Relaxed surfaces of Cu3Mg (Pmmn)

Miller indices refer to the conventional cell with roughly a = 4.4 Å, b = 5.4 Å, c = 4.7 Å. A slab's termination, or an adsorbate's site, needn't be the most stable one. Unless it was free, the lattice is the bulk crystal's, which may come from another functional.

A (001) slab (12 Cu and 4 Mg atoms), relaxed in RPBE:
16
Lattice="4.3822 0 0 0 5.4173 0 0 0 22.3511" pbc="T T F"
Mg 1.096 1.354 7.065
Cu 1.096 4.063 7.516
Cu 3.287 2.747 8.01
Cu 3.287 5.379 8.01
Cu 1.096 0.053 9.562
Cu 1.096 2.655 9.562
Cu 3.287 1.354 10.238
Mg 3.287 4.063 10.427
Mg 1.096 1.354 11.924
Cu 1.096 4.063 12.113
Cu 3.287 2.762 12.789
Cu 3.287 5.364 12.789
Cu 1.096 0.038 14.341
Cu 1.096 2.671 14.341
Cu 3.287 1.354 14.835
Mg 3.287 4.063 15.286

A (001) slab with C added as an adsorbate (1 C, 24 Cu and 8 Mg atoms), relaxed in RPBE with the first 16 atoms held:
33
Lattice="4.3822 5.4173 0 -4.3822 5.4173 0 0 0 22.3511" pbc="T T F"
Mg 1.096 1.354 5.815
Mg 1.096 6.772 5.815
Cu -3.287 4.063 6.266
Cu 1.096 4.063 6.266
Cu -1.096 2.747 6.76
Cu -1.096 5.379 6.76
Cu 3.287 5.379 6.76
Cu -1.096 8.164 6.76
Cu 1.096 2.655 8.312
Cu -3.287 5.471 8.312
Cu 1.096 5.471 8.312
Cu 1.096 8.073 8.312
Cu -1.096 1.354 8.988
Cu -1.096 6.772 8.988
Mg -1.096 4.063 9.177
Mg 3.287 4.063 9.177
Cu 1.096 4.066 10.725
Mg 1.096 6.772 10.665
Cu 1.096 9.477 10.725
Mg 1.096 1.354 10.817
Cu -1.172 2.789 11.542
Cu -1.019 5.337 11.542
Cu 3.21 5.337 11.542
Cu -1.019 8.207 11.542
Cu 1.096 3.122 13.02
Cu -3.287 5.004 13.02
Cu 1.096 5.573 13.136
Cu 1.096 7.97 13.136
Cu -0.847 1.354 13.579
C 1.096 1.354 13.63
Cu -1.344 6.772 13.579
Mg -1.096 4.063 14.059
Mg 3.287 4.063 14.059

A (001) slab with C added as an adsorbate (1 C, 24 Cu and 8 Mg atoms), relaxed in RPBE with the first 16 atoms held:
33
Lattice="4.3822 5.4173 0 -4.3822 5.4173 0 0 0 22.3511" pbc="T T F"
Mg 1.096 1.354 5.815
Mg 1.096 6.772 5.815
Cu -3.287 4.063 6.266
Cu 1.096 4.063 6.266
Cu -1.096 2.747 6.76
Cu -1.096 5.379 6.76
Cu 3.287 5.379 6.76
Cu -1.096 8.164 6.76
Cu 1.096 2.655 8.312
Cu -3.287 5.471 8.312
Cu 1.096 5.471 8.312
Cu 1.096 8.073 8.312
Cu -1.096 1.354 8.988
Cu -1.096 6.772 8.988
Mg -1.096 4.063 9.177
Mg 3.287 4.063 9.177
Mg 1.066 1.354 10.706
Mg 1.128 6.772 10.677
Cu 1.123 4.032 10.837
Cu -3.26 4.094 10.837
Cu -1.086 2.794 11.543
Cu 3.296 5.331 11.543
Cu -1.106 5.372 11.592
Cu -1.106 8.171 11.592
C -0.131 6.772 12.656
Cu 0.981 2.767 13.129
Cu -3.402 5.359 13.129
Cu 1.155 5.376 13.107
Cu 1.155 8.168 13.107
Cu -1.084 1.354 13.581
Cu -1.548 6.772 13.914
Mg -1.146 4.07 14.113
Mg 3.237 4.056 14.113

A (001) slab (24 Cu and 8 Mg atoms), relaxed in RPBE with the first 16 atoms held:
32
Lattice="4.3822 5.4173 0 -4.3822 5.4173 0 0 0 22.3511" pbc="T T F"
Mg 1.096 1.354 5.815
Mg 1.096 6.772 5.815
Cu -3.287 4.063 6.266
Cu 1.096 4.063 6.266
Cu -1.096 2.747 6.76
Cu -1.096 5.379 6.76
Cu 3.287 5.379 6.76
Cu -1.096 8.164 6.76
Cu 1.096 2.655 8.312
Cu -3.287 5.471 8.312
Cu 1.096 5.471 8.312
Cu 1.096 8.073 8.312
Cu -1.096 1.354 8.988
Cu -1.096 6.772 8.988
Mg -1.096 4.063 9.177
Mg 3.287 4.063 9.177
Mg -3.284 6.772 10.689
Mg 1.104 6.772 10.691
Cu -3.281 4.063 10.894
Cu 1.101 4.063 10.894
Cu -1.087 2.768 11.57
Cu -1.088 5.365 11.569
Cu 3.295 5.358 11.57
Cu -1.088 8.178 11.569
Cu 1.115 2.674 13.116
Cu 1.115 5.449 13.116
Cu -3.267 5.452 13.116
Cu 1.115 8.094 13.116
Cu -1.076 1.354 13.614
Cu -1.069 6.772 13.621
Mg -1.075 4.063 14.064
Mg -1.075 9.481 14.064

A (001) slab with CO added as an adsorbate (1 C, 24 Cu, 8 Mg and 1 O atoms), relaxed in RPBE with the first 16 atoms held:
34
Lattice="4.3822 5.4173 0 -4.3822 5.4173 0 0 0 22.3511" pbc="T T F"
Mg 1.096 1.354 5.815
Mg 1.096 6.772 5.815
Cu -3.287 4.063 6.266
Cu 1.096 4.063 6.266
Cu -1.096 2.747 6.76
Cu -1.096 5.379 6.76
Cu 3.287 5.379 6.76
Cu -1.096 8.164 6.76
Cu 1.096 2.655 8.312
Cu -3.287 5.471 8.312
Cu 1.096 5.471 8.312
Cu 1.096 8.073 8.312
Cu -1.096 1.354 8.988
Cu -1.096 6.772 8.988
Mg -1.096 4.063 9.177
Mg 3.287 4.063 9.177
Mg 1.083 1.354 10.674
Mg 1.108 6.772 10.674
Cu -3.287 4.063 10.849
Cu 1.096 4.063 10.849
Cu -1.096 2.805 11.553
Cu 3.286 5.321 11.553
Cu -1.096 5.428 11.631
Cu -1.096 8.115 11.631
Cu 1.078 2.684 13.064
Cu -3.304 5.442 13.064
Cu 1.112 5.443 13.064
Cu 1.112 8.1 13.064
Cu -1.095 1.354 13.568
Cu -1.096 6.772 13.811
Mg -1.096 4.051 14.038
Mg 3.286 4.075 14.038
C -1.097 6.772 15.666
O -1.099 6.772 16.829

A (001) slab with CO added as an adsorbate (1 C, 24 Cu, 8 Mg and 1 O atoms), relaxed in RPBE with the first 16 atoms held:
34
Lattice="4.3822 5.4173 0 -4.3822 5.4173 0 0 0 22.3511" pbc="T T F"
Mg 1.096 1.354 5.815
Mg 1.096 6.772 5.815
Cu -3.287 4.063 6.266
Cu 1.096 4.063 6.266
Cu -1.096 2.747 6.76
Cu -1.096 5.379 6.76
Cu 3.287 5.379 6.76
Cu -1.096 8.164 6.76
Cu 1.096 2.655 8.312
Cu -3.287 5.471 8.312
Cu 1.096 5.471 8.312
Cu 1.096 8.073 8.312
Cu -1.096 1.354 8.988
Cu -1.096 6.772 8.988
Mg -1.096 4.063 9.177
Mg 3.287 4.063 9.177
Mg 1.079 6.735 10.681
Mg -3.253 6.757 10.693
Cu 1.094 9.449 10.849
Cu 1.104 4.017 10.961
Cu -1.094 2.697 11.507
Cu -1.069 5.307 11.557
Cu 3.313 5.384 11.571
Cu -1.079 8.186 11.562
Cu -3.215 5.376 13.057
Cu 1.185 5.463 13.124
Cu 1.173 8.064 13.08
Cu 1.201 2.668 13.228
Cu -0.986 6.746 13.567
Cu -1.021 1.336 13.683
Mg -1.059 4.08 13.998
Mg -0.988 9.458 14.027
C 0.345 2.037 14.944
O 0.557 1.968 16.11

A (001) slab with CO added as an adsorbate (1 C, 24 Cu, 8 Mg and 1 O atoms), relaxed in RPBE with the first 16 atoms held:
34
Lattice="4.3822 5.4173 0 -4.3822 5.4173 0 0 0 22.3511" pbc="T T F"
Mg 1.096 1.354 5.815
Mg 1.096 6.772 5.815
Cu -3.287 4.063 6.266
Cu 1.096 4.063 6.266
Cu -1.096 2.747 6.76
Cu -1.096 5.379 6.76
Cu 3.287 5.379 6.76
Cu -1.096 8.164 6.76
Cu 1.096 2.655 8.312
Cu -3.287 5.471 8.312
Cu 1.096 5.471 8.312
Cu 1.096 8.073 8.312
Cu -1.096 1.354 8.988
Cu -1.096 6.772 8.988
Mg -1.096 4.063 9.177
Mg 3.287 4.063 9.177
Mg 1.074 1.354 10.684
Mg 1.11 6.772 10.685
Cu -3.287 4.073 10.929
Cu 1.095 4.053 10.929
Cu -1.103 2.774 11.547
Cu -1.109 5.394 11.529
Cu 3.279 5.352 11.547
Cu -1.109 8.149 11.529
Cu 1.006 5.467 13.113
Cu 1.006 8.077 13.113
Cu 1.016 2.687 13.172
Cu -3.366 5.439 13.172
Cu -1.156 6.772 13.638
Cu 3.149 6.772 13.567
Mg -1.178 4.047 13.989
Mg 3.205 4.079 13.989
C -2.889 6.772 14.722
O -3.045 6.772 15.907
